Computed properties of Hg2AsI (P3m1)

Hg2AsI was built from Hg2AsCl (P3m1; itself a randomly generated crystal) by replacing Cl by I.

PBEsol: plane-wave DFT (GPAW), gave the structure
SevenNet-0: machine-learned potential, relaxed for itself

Computing times, on virtual CPUs of a shared server
Method | k-points | One run
PBEsol (GPAW) | 11×11×6 | 2.6 min on 6 CPUs
TPSS (VASP) | 11×11×6 | not given
SevenNet-0 | n/a | under 1 s on 1 CPU
One run is the wall time to compute the 4-atom cell from scratch, at fixed geometry with those k-points, plus any analysis of its bands, orbitals and charges, which differs between methods.

A machine-learned potential finds that this structure, once disturbed, distorts and gains at least 144 meV per atom. The density of states is a broadened average over interpolated bands, and can be 20% or more from the value at the Fermi level itself. The formation energy's elemental references include the I2 molecule. The Fermi velocity is from interpolated bands, which at times puts it 10 to 20% too low.

{"space_group": "P3m1 (No. 156)", "abc_angstrom": [4.176, 4.176, 7.688], "angles": [90, 90, 120], "sites": [["I", "1a", 0, 0, 0], ["As", "1b", 0.3333, 0.6667, 0.4556], ["Hg", "1a", 0, 0, 0.6263], ["Hg", "1c", 0.6667, 0.3333, 0.2668]]}

At 0 K, SevenNet-0 finds it unstable, with imaginary vibration at the zone centre (down to 75i cm⁻¹).

Property | Method and value
Formation energy (eV/atom) | PBEsol gives −0.061, SevenNet-0 gives −0.020
Volume per atom (Å³) | PBEsol gives 29.04, SevenNet-0 gives 30.61
Density of states at E_F (states/eV per atom) | PBEsol gives 0.30
Mean Fermi velocity (10⁵ m/s) | PBEsol gives 6.7

It has no band gap in PBEsol.